Relaxed structures: In0.125Ga0.875N/In0.375Ga0.625N on In0.25Ga0.75N(0001)

Each layer is strained to the substrate's lattice, and an alloy is one quasirandom cell.

Bulk In0.375Ga0.625N, strained in its (0001) plane (10 Ga, 6 In and 16 N atoms), relaxed in r2SCAN+rVV10:
32
Lattice="6.544 0 0 -3.272 5.6673 0 0 0 10.8726" pbc="T T T"
N -0.018 3.89 0.635
N 1.747 0.899 0.744
N 4.793 0.906 0.8
N 3.271 3.76 0.871
In 0.009 1.898 1.408
Ga -1.63 4.741 1.397
Ga 1.618 4.731 1.397
Ga 3.26 1.87 1.49
N -1.722 4.791 3.347
N 1.724 4.778 3.367
N 0.012 1.775 3.518
N 3.262 1.877 3.458
Ga 3.288 3.79 4.027
Ga 1.631 0.922 4.123
Ga 4.914 0.941 4.086
In -0.011 3.795 4.097
N 4.918 1.035 6.039
N 3.378 3.737 5.99
N 1.631 0.926 6.107
N -0.085 3.727 6.192
Ga 3.286 1.9 6.66
Ga -0.012 1.893 6.76
Ga -1.638 4.699 6.763
In 1.667 4.715 6.796
N 3.274 1.913 8.579
N -0.01 1.998 8.733
N -1.564 4.657 8.713
N 1.555 4.661 8.903
In 1.657 0.946 9.47
In 4.875 0.973 9.539
Ga -0.023 3.787 9.487
In 3.295 3.746 9.593

A superlattice of the two layers (36 Ga, 12 In and 48 N atoms), relaxed in r2SCAN:
96
Lattice="6.544 0 0 -3.272 5.6673 0 0 0 31.9423" pbc="T T T"
N 1.74 0.869 0.566
N 4.778 0.867 0.559
N 3.259 3.767 0.594
N -0.013 3.88 0.796
In -0.015 1.822 1.267
Ga 3.261 1.87 1.264
Ga -1.676 4.735 1.289
Ga 1.65 4.735 1.288
N -1.756 4.79 3.237
N 1.741 4.791 3.236
N 3.266 1.886 3.268
N -0.007 1.773 3.389
In -0.007 3.806 3.921
Ga 3.265 3.786 3.91
Ga 1.631 0.935 3.953
Ga 4.901 0.935 3.954
N 1.641 0.935 5.922
N 4.898 0.935 5.923
N 3.27 3.775 5.886
N -0.002 3.778 6.06
Ga 3.27 1.892 6.526
Ga -0.002 1.874 6.565
Ga -1.653 4.72 6.563
Ga 1.649 4.72 6.563
N 0.002 1.881 8.536
N 3.273 1.899 8.48
N -1.65 4.721 8.511
N 1.653 4.721 8.511
Ga 1.659 0.938 9.107
Ga 4.889 0.938 9.106
Ga 0.002 3.796 9.105
Ga 3.273 3.772 9.135
N 1.744 0.896 11.046
N 4.81 0.896 11.044
N 3.277 3.771 11.093
N 0.005 3.889 11.066
In 0.005 1.876 11.736
Ga 3.278 1.883 11.724
Ga -1.638 4.735 11.701
Ga 1.649 4.736 11.701
N 3.284 1.899 13.704
N -1.728 4.778 13.655
N 1.747 4.781 13.655
N 0.009 1.789 13.871
Ga 1.675 0.927 14.363
Ga 4.891 0.926 14.374
In 0.011 3.833 14.41
Ga 3.281 3.789 14.35
N 1.77 0.878 16.305
N 4.801 0.877 16.321
N 3.283 3.773 16.352
N 0.016 3.89 16.541
In 0.018 1.831 17.008
Ga 3.281 1.877 17.021
Ga -1.648 4.748 17.033
Ga 1.675 4.744 17.053
N 3.277 1.89 19.023
N -1.737 4.808 18.975
N 1.762 4.799 19.009
N 0.021 1.776 19.125
Ga 1.642 0.94 19.727
Ga 4.924 0.961 19.7
In -0.002 3.807 19.655
Ga 3.301 3.79 19.657
N 3.382 3.737 21.617
N 1.639 0.938 21.716
N 4.919 1.048 21.655
N -0.082 3.736 21.771
Ga 3.289 1.904 22.282
Ga -0.006 1.908 22.358
Ga -1.627 4.707 22.362
In 1.663 4.723 22.388
N 3.272 1.91 24.204
N -0.008 2.005 24.339
N -1.559 4.666 24.32
N 1.551 4.668 24.504
In 1.651 0.95 25.089
In 4.883 0.977 25.146
Ga -0.024 3.79 25.091
In 3.295 3.755 25.184
N -0.029 3.885 27.121
N 1.728 0.899 27.248
N 4.789 0.908 27.285
N 3.262 3.763 27.336
In -0.007 1.904 27.923
Ga -1.643 4.731 27.879
Ga 1.609 4.726 27.861
Ga 3.253 1.879 27.954
N -1.742 4.771 29.839
N 1.709 4.765 29.828
N 3.253 1.891 29.92
N -0.015 1.783 30.058
Ga 3.255 3.787 30.531
Ga 1.645 0.916 30.563
Ga 4.866 0.913 30.551
In -0.016 3.822 30.615

A superlattice of the two layers (37 Ga, 11 In and 48 N atoms), relaxed in r2SCAN:
96
Lattice="6.544 0 0 -3.272 5.6673 0 0 0 31.9423" pbc="T T T"
N -0.018 1.746 0.562
N 3.263 1.884 0.603
N -1.766 4.773 0.574
N 1.721 4.769 0.747
Ga 1.615 0.932 1.251
Ga 4.904 0.945 1.295
In -0.043 3.747 1.268
Ga 3.27 3.769 1.297
N 1.629 0.943 3.24
N 4.908 0.955 3.267
N 3.28 3.77 3.26
N -0.009 3.77 3.407
Ga -0.001 1.876 3.934
Ga 3.266 1.889 3.878
Ga -1.651 4.727 3.91
Ga 1.647 4.725 3.893
N 3.268 1.897 5.833
N 0.001 1.882 5.902
N -1.651 4.727 5.862
N 1.649 4.725 5.853
Ga 1.659 0.938 6.472
Ga 4.883 0.936 6.465
Ga 0.001 3.804 6.463
Ga 3.27 3.775 6.487
N 1.744 0.897 8.409
N 4.803 0.896 8.404
N 0.002 3.897 8.426
N 3.274 3.773 8.457
In 0 1.879 9.081
Ga 3.275 1.882 9.097
Ga -1.639 4.74 9.073
Ga 1.644 4.741 9.073
N -1.725 4.784 11.034
N 1.737 4.786 11.034
N 3.279 1.891 11.086
N 0.005 1.789 11.205
Ga 1.65 0.938 11.748
Ga 3.278 3.79 11.71
Ga 4.907 0.937 11.756
In 0.007 3.813 11.788
N 1.664 0.939 13.713
N 4.902 0.937 13.726
N 3.282 3.772 13.698
N 0.013 3.782 13.931
Ga 0.015 1.842 14.358
Ga 3.279 1.888 14.37
Ga -1.661 4.744 14.38
Ga 1.684 4.739 14.395
N 0.02 1.757 16.299
N -1.734 4.795 16.312
N 1.759 4.786 16.342
N 3.277 1.887 16.353
In 0 3.768 16.941
Ga 1.631 0.938 17.012
Ga 4.935 0.958 16.984
Ga 3.301 3.784 16.985
N 4.932 1.053 18.946
N 3.382 3.735 18.937
N 1.634 0.942 19.009
N -0.078 3.727 19.063
Ga 3.294 1.9 19.586
Ga -0.004 1.907 19.675
Ga -1.623 4.705 19.657
In 1.66 4.726 19.691
N 3.282 1.906 21.512
N -1.554 4.66 21.621
N -0.004 2.002 21.655
N 1.558 4.664 21.81
In 1.66 0.943 22.393
Ga -0.018 3.791 22.402
In 4.887 0.97 22.464
In 3.301 3.752 22.5
N -0.019 3.893 24.435
N 1.74 0.897 24.548
N 4.795 0.904 24.604
N 3.268 3.763 24.664
In 0.007 1.905 25.212
Ga -1.632 4.738 25.199
Ga 1.614 4.729 25.199
Ga 3.257 1.872 25.274
N 3.254 1.878 27.243
N -1.726 4.784 27.162
N 1.71 4.77 27.184
N 0.004 1.78 27.332
Ga 3.28 3.777 27.83
Ga 1.634 0.927 27.912
Ga 4.895 0.945 27.875
In -0.023 3.792 27.942
N 4.887 1.044 29.832
N 3.369 3.71 29.801
N 1.641 0.93 29.899
N -0.101 3.719 30.068
Ga -0.019 1.842 30.546
Ga 3.275 1.889 30.534
Ga -1.679 4.72 30.566
In 1.68 4.734 30.574
